Relaxed structures from a DFT study of these cases:
- an O vacancy with added 2 H near the interface of amorphous Al2O3 on amorphous InGaZnO4
- an O vacancy near the interface of amorphous Al2O3 on amorphous InGaZnO4

They can include metastable forms and reference structures, such as a clean host or a free molecule. Learned potentials proposed many of the starting structures, and made any amorphous part.

A periodic cell (Al52Ga20H2In20O157Zn20, charge +3, net moment 1 μB), relaxed in HSE06:
271
Lattice="11 0 0 0 11 0 0 0 25.6374" pbc="T T T"
O 7.563 9.715 0.033
Ga 8.42 3.708 0.105
O 0.108 9.713 0.1
H 8.713 6.147 0.423
In 2.82 4.005 0.506
Zn 3.442 0.544 0.714
O 5.745 7.428 0.774
In 9.242 9.015 0.943
Zn 6.527 10.976 0.852
O 9.107 5.423 0.952
In 0.177 6.093 0.971
O 1.482 7.716 1.012
Ga 5.833 5.504 1.064
In 3.645 7.632 1.102
O 5.855 3.28 1.155
O 3.98 5.496 1.278
Zn 0.163 2.811 1.477
O 9.221 2.86 1.518
O 0.302 0.82 1.612
O 2.987 2.234 1.629
O 3.271 9.823 1.638
Zn 1.358 9.649 1.716
O 0.961 4.474 2.131
O 9.681 7.529 2.417
O 5.627 0.351 2.456
O 8.712 10.482 2.49
Ga 5.845 2.189 2.566
O 6.477 5.653 2.849
Ga 10.281 0.244 3.027
Zn 8.498 5.945 3.028
O 4.284 7.748 3.14
Zn 8.908 2.913 3.413
O 0.387 9.726 3.439
Ga 2.863 2.073 3.457
O 1.084 6.748 3.632
In 4.188 9.919 3.556
O 7.238 2.068 3.736
O 4.613 2.747 3.858
Zn 5.011 4.77 3.921
Ga 1.357 4.912 3.918
Ga 10.746 7.985 3.882
O 2.864 0.424 4.195
O 9.316 4.593 4.237
In 7.347 10.95 4.155
O 1.635 3.061 4.343
Zn 2.862 7.158 4.312
In 6.007 7.413 4.324
O 10.114 1.459 4.403
O 3.22 5.222 4.548
O 5.969 9.462 4.494
O 7.896 6.951 4.986
Zn 1.522 10.223 5
O 2.909 8.889 5.163
Ga 5.661 2.489 5.503
O 6.161 4.276 5.486
O 8.711 10.11 5.511
Zn 0.112 3.012 5.618
O 10.6 8.133 5.678
O 6.533 0.967 5.923
O 0.852 4.966 5.852
In 8.234 5.033 5.929
O 5.028 6.925 6.15
In 9.747 0.599 6.427
In 2.763 4.111 6.364
O 4.108 2.388 6.588
In 8.642 8.279 6.566
Zn 0.249 6.585 6.682
O 0.778 10.787 6.717
O 9.716 2.653 6.981
In 3.823 8.372 6.959
Zn 2.691 0.999 7.099
O 1.475 2.577 7.16
O 9.364 6.349 7.347
Zn 5.616 5.475 7.364
O 4.069 10.499 7.374
O 1.697 7.744 7.605
In 6.322 10.875 7.643
O 7.392 4.475 7.76
O 7.026 8.883 7.814
Ga 0.783 9.351 7.889
O 3.974 4.566 8.005
O 8.398 0.483 8.092
In 8.053 2.594 8.459
Ga 4.425 2.788 8.507
O 6.056 1.919 8.64
O 10.087 9.092 8.606
In 0.198 3.014 8.759
Zn 8.536 5.539 8.978
O 4.13 8.37 9.066
O 3.281 1.343 9.279
O 5.883 6.179 9.271
O 1.927 9.815 9.347
Ga 3.826 10.282 9.253
O 10.893 1.127 9.573
O 9.406 3.804 9.593
Zn 2.225 7.621 9.565
In 6.255 8.199 9.638
O 5.641 10.424 9.804
In 9.292 10.916 9.904
O 1.666 3.858 9.973
Ga 9.947 7.926 10.095
Zn 1.503 0.431 10.246
O 8.298 7.074 10.203
Ga 4.667 5.334 10.317
O 0.448 6.94 10.325
O 4.532 3.489 10.365
Zn 6.104 1.278 10.545
O 8.052 1.488 10.577
O 3.125 6.381 10.799
Ga 2.885 2.781 10.901
O 9.732 9.393 11.266
In 1.162 5.321 11.457
In 9.144 2.844 11.679
O 2.12 1.369 11.765
Zn 7.533 6.269 11.928
O 5.85 8.479 11.949
O 3.345 9.373 11.873
O 5.367 5.936 12.02
Ga 4.17 7.533 11.992
O 10.889 3.768 12.124
O 5.232 1.229 12.238
O 2.951 4.102 12.425
O 8.086 4.518 12.391
Zn 4.994 10.337 12.397
O 10.14 1.212 12.858
Ga 9.774 8.899 13.045
Ga 0.955 1.296 13.167
O 8.267 7.735 13.182
O 0.542 8.25 13.362
Ga 2.256 9.15 13.36
Zn 4.398 4.958 13.47
O 3.246 7.347 13.543
O 0.811 5.531 13.601
Ga 5.928 2.041 13.692
O 7.781 2.213 13.829
Ga 6.661 8.42 13.753
Al 10.997 4.012 13.864
O 5.854 3.838 14.026
O 1.447 10.746 14.006
Al 7.743 4.067 14.063
O 6.236 10.171 14.07
O 1.089 2.711 14.318
O 9.487 9.904 14.537
Al 0.715 6.939 14.564
In 9.269 1.031 14.788
O 9.499 3.967 14.821
O 7.441 5.548 15.08
O 3.069 9.231 15.126
O 5.755 7.599 15.244
O 5.307 1.439 15.369
O 4.115 5.699 15.376
Al 3.622 7.514 15.354
O 10.218 7.17 15.455
Al 1.894 10.396 15.744
Al 6.175 10.92 15.666
O 1.949 6.77 15.777
O 3.052 3.42 15.91
Al 5.813 5.691 15.874
Al 9.84 8.892 15.936
Al 8.702 6.421 15.996
Al 1.377 2.543 16.114
O 7.823 0.284 16.218
Al 2.455 5.071 16.171
O 2.182 0.989 16.331
O 10.525 1.914 16.345
Al 4.592 2.745 16.41
O 8.25 8.164 16.384
O 0.688 4.287 16.462
O 0.41 9.572 16.464
Al 9.849 3.595 16.658
O 5.738 4.079 16.796
O 5.557 9.736 16.812
Al 6.56 8.204 16.935
O 8.108 2.808 17.193
O 8.953 5.147 17.219
O 3.907 7.696 17.286
O 6.603 6.374 17.413
Al 7.297 4.308 17.594
Al 7.93 1.157 17.749
O 2.676 10.113 17.709
Al 4.193 9.328 17.839
O 4.276 1.865 17.893
O 2.51 5.271 17.946
Al 2.605 1.02 18.146
O 1.517 2.521 18.129
Al 0.919 9.498 18.185
Al 2.737 6.932 18.385
Al 1.112 4.288 18.536
O 6.523 0.553 18.647
O 10.303 3.514 18.561
O 9.357 0.839 18.744
O 6.777 8.482 18.732
Al 10.914 1.8 18.769
O 1.316 7.886 18.823
O 10.181 9.039 18.77
O 0.859 0.155 18.894
Al 7.202 6.757 19.136
O 7.453 4.661 19.327
Al 9.368 4.946 19.334
O 8.921 6.736 19.34
Al 5.112 1.494 19.417
O 0.146 5.682 19.395
Al 10.56 7.436 19.556
O 4.595 9.374 19.62
Al 9.517 10.364 19.695
Al 6.437 9.979 19.78
O 3.339 0.895 19.89
O 3.67 6.736 19.866
O 1.919 4.201 20.337
O 5.913 2.794 20.41
O 6.073 6.37 20.449
O 0.487 1.888 20.518
O 8.026 10.264 20.532
Al 4.974 7.775 20.694
Al 1.039 0.16 20.751
Al 6.14 4.585 20.776
O 5.595 0.35 20.871
Al 3.059 5.462 20.909
O 2.19 9.728 20.893
Al 3.843 10.526 20.936
O 9.655 4.575 21.072
O 10.509 10.326 21.1
Al 0.283 5.482 21.299
O 10.58 7.205 21.431
O 6.268 8.83 21.421
Al 1.417 2.945 21.5
Al 6.598 1.678 21.701
O 4.383 4.584 21.673
O 1.85 6.412 21.756
Al 1.987 8.219 21.878
O 3.82 8.104 22.059
Al 7.661 9.605 22.128
O 8.238 2.252 22.225
O 6.944 4.515 22.372
O 1.017 0.469 22.547
Al 8.716 4.077 22.455
O 2.733 2.405 22.59
O 0.623 4.111 22.557
O 3.871 10.89 22.75
Al 4.223 3.295 22.885
Al 10.649 10.229 22.866
O 7.132 0.105 23.048
O 9.109 9.034 22.965
O 5.511 2.066 23.084
Al 9.839 7.395 23.101
O 8.667 6.106 23.172
O 0.911 8.895 23.173
Al 2.473 0.774 23.355
Al 7.032 5.778 23.637
Al 5.38 0.099 23.709
Al 8.423 1.298 23.737
Al 4.435 8.114 23.679
O 5.944 7.115 23.805
O 9.919 0.42 24.104
O 9.446 3.753 24.112
Al 0.233 3.811 24.234
O 5.398 9.426 24.353
O 4.269 3.601 24.614
O 10.727 7.205 24.671
O 2.998 7.946 24.662
Al 1.163 8.277 24.875
O 2.087 0.33 24.978
O 7.505 2.132 25.011
Al 5.743 2.635 25.099
O 0.531 2.386 25.177
O 1.228 4.915 25.167
O 6.903 4.881 25.204
Al 6.611 8.286 25.161
O 5.144 0.906 25.317
Al 0.329 0.607 25.405
H 8.169 7.487 25.454

A periodic cell (Al52Ga20H2In20O157Zn20, charge +1, net moment 1 μB), relaxed in HSE06:
271
Lattice="11 0 0 0 11 0 0 0 25.6374" pbc="T T T"
Ga 8.332 3.69 0.119
O 7.572 9.304 0.077
O 0.29 9.936 0.163
H 8.769 6.124 0.314
In 2.63 3.979 0.472
Zn 3.514 0.576 0.713
O 5.766 7.26 0.699
Zn 6.594 10.739 0.816
O 9.033 5.414 0.91
In 9.4 9.059 0.986
Ga 5.716 5.352 1.106
In 3.652 7.602 1.071
O 1.49 7.783 1.115
O 5.809 3.236 1.163
O 3.862 5.465 1.193
In 0.146 6.179 1.263
O 3.019 2.249 1.632
Zn 0.026 2.888 1.567
O 9.111 2.88 1.552
O 3.353 9.825 1.58
O 0.317 0.949 1.666
Zn 1.466 9.752 1.832
O 0.966 4.451 2.178
O 5.673 0.267 2.378
O 8.745 10.511 2.4
O 9.673 7.496 2.478
Ga 5.841 2.104 2.555
O 6.413 5.569 2.859
Ga 10.294 0.275 3.039
Zn 8.423 5.939 3.103
O 4.296 7.713 3.092
O 0.367 9.729 3.45
Ga 2.85 2.05 3.45
Zn 8.869 2.895 3.481
In 4.219 9.882 3.534
O 1.05 6.702 3.589
O 7.24 1.98 3.705
O 4.622 2.656 3.87
Ga 10.748 7.978 3.934
Zn 5.028 4.68 4.016
Ga 1.363 4.865 3.977
O 2.825 0.352 4.076
O 9.33 4.584 4.229
In 7.372 10.902 4.163
Zn 2.864 7.114 4.254
In 5.992 7.35 4.348
O 10.095 1.46 4.414
O 1.635 3.014 4.386
O 6.002 9.401 4.445
O 3.221 5.188 4.549
O 7.896 6.882 4.991
Zn 1.546 10.197 5.035
O 2.912 8.833 5.116
O 6.203 4.171 5.515
O 8.765 10.071 5.477
Ga 5.629 2.41 5.554
Zn 0.111 3.005 5.685
O 10.631 8.112 5.717
O 6.532 0.895 5.915
O 0.865 4.968 5.869
In 8.288 4.95 5.983
O 5.018 6.848 6.151
In 9.742 0.596 6.444
In 2.765 4.09 6.413
O 4.064 2.343 6.592
In 8.656 8.239 6.576
O 0.806 10.784 6.737
Zn 0.278 6.574 6.757
O 9.622 2.685 6.928
In 3.822 8.321 6.945
Zn 2.659 0.972 7.149
O 1.429 2.601 7.215
O 4.117 10.42 7.297
Zn 5.636 5.444 7.424
O 9.391 6.317 7.368
O 1.711 7.738 7.631
In 6.342 10.837 7.661
O 7.396 4.478 7.807
O 7.05 8.839 7.802
Ga 0.804 9.357 7.942
O 3.994 4.519 8.021
O 8.423 0.46 8.112
In 8.058 2.582 8.483
O 6.054 1.902 8.632
Ga 4.39 2.741 8.575
O 10.113 9.081 8.661
In 0.239 3.073 8.868
Zn 8.539 5.545 9.019
O 4.173 8.359 9.041
O 3.297 1.208 9.13
Ga 3.861 10.258 9.192
O 5.91 6.151 9.312
O 1.953 9.813 9.375
O 10.933 1.147 9.595
O 9.41 3.805 9.617
Zn 2.255 7.642 9.603
In 6.282 8.18 9.646
O 5.671 10.412 9.796
In 9.343 10.921 9.941
O 1.704 3.93 10.025
Zn 1.633 0.545 10.181
O 8.331 7.072 10.245
Ga 9.986 7.925 10.167
O 4.533 3.451 10.392
Ga 4.7 5.312 10.39
O 0.499 6.963 10.423
Zn 6.119 1.264 10.55
O 8.069 1.497 10.58
O 3.215 6.448 10.789
Ga 2.882 3.033 11.201
O 9.751 9.398 11.323
In 1.25 5.373 11.604
In 9.168 2.848 11.692
O 2.174 1.444 11.756
O 3.373 9.375 11.884
Zn 7.541 6.266 11.966
Ga 4.222 7.537 12.006
O 5.883 8.505 11.975
O 5.442 5.949 12.056
O 10.921 3.746 12.16
O 5.26 1.234 12.257
O 8.118 4.512 12.426
Zn 4.998 10.347 12.408
O 2.85 4.268 12.53
O 10.138 1.179 12.848
Ga 0.963 1.317 13.117
Ga 9.786 8.923 13.104
O 8.295 7.739 13.234
Zn 4.36 4.908 13.443
Ga 2.273 9.126 13.354
O 3.257 7.361 13.541
O 0.542 8.271 13.452
Ga 5.936 2.05 13.715
O 0.641 5.583 13.694
Ga 6.683 8.435 13.765
O 7.783 2.2 13.852
Al 10.985 3.996 13.902
O 1.505 10.768 13.944
O 5.869 3.851 14.059
Al 7.76 4.058 14.088
O 6.249 10.182 14.089
O 1.002 2.645 14.369
O 9.477 9.926 14.595
Al 0.668 6.972 14.672
In 9.297 1.052 14.806
O 9.484 3.891 14.867
O 7.471 5.559 15.086
O 3.087 9.234 15.141
O 5.748 7.601 15.24
Al 3.644 7.51 15.34
O 5.313 1.446 15.394
O 4.127 5.699 15.37
O 10.214 7.221 15.618
Al 1.914 10.438 15.669
Al 6.188 10.929 15.677
Al 5.825 5.669 15.839
O 1.979 6.769 15.793
O 3.061 3.399 15.876
Al 9.822 8.955 16.039
Al 1.383 2.536 16.126
Al 2.489 5.055 16.132
Al 8.664 6.468 16.063
O 7.825 0.298 16.244
O 2.211 0.997 16.326
O 10.519 1.88 16.442
Al 4.591 2.753 16.425
O 8.199 8.216 16.395
O 0.445 9.652 16.4
O 0.704 4.268 16.452
Al 9.842 3.579 16.691
O 5.734 4.089 16.808
O 5.547 9.757 16.817
Al 6.507 8.199 16.929
O 8.074 2.814 17.234
O 8.939 5.145 17.241
O 3.974 7.683 17.299
O 6.639 6.37 17.395
Al 7.282 4.326 17.622
O 2.708 10.162 17.728
Al 7.906 1.164 17.772
Al 4.185 9.329 17.831
O 4.272 1.905 17.93
O 2.603 5.223 17.899
O 1.524 2.518 18.132
Al 0.967 9.558 18.103
Al 2.617 1.035 18.151
Al 2.756 6.888 18.331
Al 1.134 4.309 18.482
O 10.281 3.477 18.551
O 1.377 7.928 18.604
O 10.188 9.065 18.596
O 6.489 0.558 18.668
Al 10.886 1.787 18.715
O 6.732 8.483 18.725
O 9.319 0.815 18.767
O 0.835 0.167 18.882
O 0.124 5.719 18.979
Al 7.214 6.777 19.14
Al 9.453 5.012 19.237
O 7.45 4.715 19.349
Al 10.678 7.417 19.289
O 8.94 6.801 19.366
Al 5.085 1.496 19.455
O 4.562 9.361 19.627
Al 9.491 10.3 19.643
Al 6.391 9.976 19.76
O 3.343 0.855 19.904
O 3.516 6.744 19.932
O 1.931 4.218 20.285
O 5.915 2.827 20.444
O 5.987 6.398 20.386
O 0.445 1.88 20.521
O 7.996 10.161 20.488
Al 0.965 0.167 20.74
Al 4.877 7.776 20.7
Al 6.166 4.64 20.768
O 5.596 0.345 20.899
O 2.051 9.72 20.867
Al 3.743 10.436 20.946
O 9.735 4.653 20.979
Al 2.985 5.446 20.996
O 0.07 7.485 21.024
O 10.414 10.38 21.103
Al 1.346 3.019 21.429
O 6.198 8.798 21.476
Al 6.578 1.681 21.7
O 4.413 4.613 21.727
Al 0.09 5.705 21.741
Al 1.682 8.105 21.685
O 3.636 8.236 21.965
O 1.857 6.284 22.058
Al 7.606 9.607 22.104
O 8.215 2.309 22.188
O 7.177 4.821 22.322
Al 8.836 4.062 22.369
O 2.697 2.41 22.472
O 1.015 0.356 22.579
O 0.546 4.022 22.603
O 3.848 10.897 22.75
Al 4.158 3.286 22.881
Al 10.57 10.297 22.867
O 7.143 0.142 23.029
O 9.04 9.072 22.982
O 5.513 2.126 23.087
O 9.948 6.048 23.07
Al 2.468 0.836 23.308
O 0.596 8.701 23.278
Al 10.004 7.685 23.498
Al 4.199 8.18 23.59
Al 5.384 0.063 23.666
Al 8.432 1.395 23.731
Al 6.684 5.764 23.713
O 5.407 6.899 23.745
O 9.916 0.501 24.126
O 9.332 3.72 24.105
O 5.414 9.344 24.218
Al 0.107 4.004 24.282
H 7.731 7.049 24.293
O 4.142 3.49 24.631
O 2.876 8.168 24.707
O 2.147 0.583 24.971
O 7.472 2.103 25.024
Al 6.462 8.106 24.993
Al 5.697 2.591 25.095
Al 1.119 8.442 25.073
O 6.751 4.75 25.151
O 1.051 5.146 25.235
O 5.218 0.808 25.292
O 0.518 2.585 25.254
O 10.34 7.647 25.256
Al 0.407 0.777 25.45
